Relaxed structures: P63/mmc InSe(0001) on P4/nmm SrHCl(001)

6 cells of InSe(0001) on 5 of SrHCl(001), with [11-20] along [100]; the film is strained by +1.5% and −2.4% in the plane and +0.4% along its normal. The learned potential PET-MAD placed the film on the substrate, for up to three pairs of terminations. DFT then relaxed up to 6 Å on each side of the interface, with the rest of the substrate held and the rest of the film rigid, and the same atoms of each slab alone.

The interface (30 Cl, 30 H, 36 In, 36 Se and 30 Sr atoms), relaxed in r2SCAN+rVV10:
162
Lattice="4.0846 0 0 0 20.4228 0 0 0 57.6" pbc="T T F"
Cl 2.045 0.005 6.663
Cl 2.045 4.09 6.663
Cl 2.045 8.174 6.663
Cl 2.045 12.259 6.663
Cl 2.045 16.343 6.663
Sr 0.003 2.046 7.776
Sr 0.003 6.13 7.776
Sr 0.003 10.215 7.776
Sr 0.003 14.299 7.776
Sr 0.003 18.384 7.776
H 0.001 0.001 9.181
H 2.04 2.044 9.18
H 0.001 4.086 9.181
H 2.04 6.129 9.18
H 0.001 8.17 9.181
H 2.04 10.213 9.18
H 0.001 12.255 9.181
H 2.04 14.298 9.18
H 0.001 16.34 9.181
H 2.04 18.383 9.18
Sr 2.041 0.002 10.575
Sr 2.041 4.087 10.575
Sr 2.041 8.171 10.575
Sr 2.041 12.256 10.575
Sr 2.041 16.34 10.575
Cl 0 2.042 11.627
Cl 0 6.127 11.627
Cl 0 10.211 11.627
Cl 0 14.296 11.627
Cl 0 18.381 11.627
Cl 2.042 0 13.684
Cl 2.042 4.085 13.684
Cl 2.042 8.169 13.684
Cl 2.042 12.254 13.684
Cl 2.042 16.338 13.684
Sr 0 2.042 14.718
Sr 0 6.127 14.718
Sr 0 10.211 14.718
Sr 0 14.296 14.718
Sr 0 18.381 14.718
H 0 0 16.127
H 2.042 2.042 16.127
H 0 4.085 16.127
H 2.042 6.127 16.127
H 0 8.169 16.127
H 2.042 10.211 16.127
H 0 12.254 16.127
H 2.042 14.296 16.127
H 0 16.338 16.127
H 2.042 18.381 16.127
Sr 2.042 0 17.535
Sr 2.042 4.085 17.535
Sr 2.042 8.169 17.535
Sr 2.042 12.254 17.535
Sr 2.042 16.338 17.535
Cl 0 2.042 18.57
Cl 0 6.127 18.57
Cl 0 10.211 18.57
Cl 0 14.296 18.57
Cl 0 18.381 18.57
Cl 2.042 0 20.626
Cl 2.042 4.085 20.626
Cl 2.042 8.169 20.626
Cl 2.042 12.254 20.626
Cl 2.042 16.338 20.626
Sr 0 14.295 21.646
Sr 0 2.05 21.655
Sr 0 6.12 21.656
Sr 0 10.203 21.665
Sr 0 18.388 21.666
H 0 0.027 23.031
H 2.042 2.058 23.047
H 2.042 6.112 23.047
H 0 8.145 23.032
H 2.042 10.206 23.031
H 0 12.261 23.039
H 2.042 14.294 23.039
H 0 16.327 23.036
H 2.042 18.386 23.028
H 0 4.085 23.057
Sr 2.042 0.022 24.436
Sr 2.042 8.149 24.44
Sr 2.042 12.253 24.428
Sr 2.042 16.336 24.424
Sr 2.042 4.086 24.466
Cl 0 10.175 25.423
Cl 0 18.413 25.407
Cl 0 2.044 25.54
Cl 0 6.132 25.538
Cl 0.001 14.295 25.521
Se 2.046 0.716 28.646
Se 2.046 7.586 28.643
Se 0.004 4.151 28.677
Se 0.004 11.006 28.745
Se 2.046 14.371 28.695
Se 0.004 17.74 28.75
In 0.004 1.83 29.924
In 2.047 5.277 29.939
In 0.004 8.669 29.946
In 2.047 12.094 30.011
In 0.004 15.433 29.992
In 2.046 18.864 29.987
In 0.004 1.846 32.732
In 2.046 5.259 32.741
In 0.004 8.657 32.742
In 2.046 12.068 32.771
In 0.004 15.46 32.761
In 2.046 18.872 32.76
Se 2.046 0.751 34.024
Se 0.004 4.155 34.024
Se 2.046 7.559 34.024
Se 0.004 10.963 34.024
Se 2.046 14.367 34.024
Se 0.004 17.77 34.024
Se 0.007 1.843 37.163
Se 2.049 5.247 37.163
Se 0.007 8.65 37.163
Se 2.049 12.054 37.163
Se 0.007 15.458 37.163
Se 2.049 18.862 37.163
In 2.049 0.741 38.441
In 0.007 4.145 38.441
In 2.049 7.549 38.441
In 0.007 10.952 38.441
In 2.049 14.356 38.441
In 0.007 17.76 38.441
In 2.047 0.748 41.233
In 0.005 4.151 41.233
In 2.047 7.555 41.233
In 0.005 10.959 41.233
In 2.047 14.363 41.233
In 0.005 17.767 41.233
Se 0.005 1.848 42.51
Se 2.048 5.252 42.51
Se 0.005 8.656 42.51
Se 2.048 12.06 42.51
Se 0.005 15.463 42.51
Se 2.048 18.867 42.51
Se 2.047 0.757 45.652
Se 0.004 4.16 45.652
Se 2.047 7.564 45.652
Se 0.004 10.968 45.652
Se 2.047 14.372 45.652
Se 0.004 17.776 45.652
In 0.004 1.858 46.929
In 2.046 5.262 46.929
In 0.004 8.666 46.929
In 2.046 12.07 46.929
In 0.004 15.474 46.929
In 2.046 18.878 46.929
In 0.015 1.857 49.724
In 2.058 5.261 49.724
In 0.015 8.665 49.724
In 2.058 12.069 49.724
In 0.015 15.472 49.724
In 2.058 18.876 49.724
Se 2.057 0.755 51.002
Se 0.015 4.159 51.002
Se 2.057 7.562 51.002
Se 0.015 10.966 51.002
Se 2.057 14.37 51.002
Se 0.015 17.774 51.002

The strained slab of P63/mmc InSe(0001) alone (36 In and 36 Se atoms), relaxed in r2SCAN+rVV10:
72
Lattice="4.0846 0 0 0 20.4228 0 0 0 35.84" pbc="T T F"
Se 2.049 0.756 6.758
Se 0.01 4.16 6.758
Se 2.053 7.562 6.758
Se 0.011 10.968 6.757
Se 2.053 14.372 6.758
Se 0.01 17.776 6.758
In 0.009 1.857 8.038
In 2.053 5.261 8.038
In 0.011 8.666 8.037
In 2.054 12.069 8.037
In 0.01 15.474 8.038
In 2.052 18.876 8.038
In 0 1.858 10.83
In 2.042 5.261 10.831
In 0.001 8.666 10.83
In 2.043 12.07 10.83
In 0 15.473 10.829
In 2.043 18.878 10.83
Se 2.042 0.757 12.105
Se 0 4.161 12.105
Se 2.042 7.565 12.105
Se 0 10.969 12.105
Se 2.042 14.373 12.105
Se 0 17.776 12.105
Se 0.003 1.849 15.244
Se 2.045 5.253 15.244
Se 0.003 8.656 15.244
Se 2.045 12.06 15.244
Se 0.003 15.464 15.244
Se 2.045 18.868 15.244
In 2.045 0.747 16.522
In 0.003 4.151 16.522
In 2.045 7.555 16.522
In 0.003 10.958 16.522
In 2.045 14.362 16.522
In 0.003 17.766 16.522
In 2.043 0.754 19.315
In 0.001 4.157 19.315
In 2.043 7.561 19.315
In 0.001 10.965 19.315
In 2.043 14.369 19.315
In 0.001 17.773 19.315
Se 0.001 1.854 20.592
Se 2.043 5.258 20.592
Se 0.001 8.662 20.592
Se 2.043 12.066 20.592
Se 0.001 15.469 20.592
Se 2.043 18.873 20.592
Se 2.043 0.763 23.734
Se 0 4.166 23.734
Se 2.043 7.57 23.734
Se 0 10.974 23.734
Se 2.043 14.378 23.734
Se 0 17.782 23.734
In 0 1.865 25.01
In 2.042 5.268 25.01
In 0 8.672 25.01
In 2.042 12.076 25.01
In 0 15.48 25.01
In 2.042 18.884 25.01
In 0.011 1.863 27.805
In 2.053 5.267 27.805
In 0.011 8.671 27.805
In 2.053 12.075 27.805
In 0.011 15.478 27.805
In 2.053 18.882 27.805
Se 2.053 0.761 29.083
Se 0.011 4.165 29.083
Se 2.053 7.569 29.083
Se 0.011 10.972 29.083
Se 2.053 14.376 29.083
Se 0.011 17.78 29.083
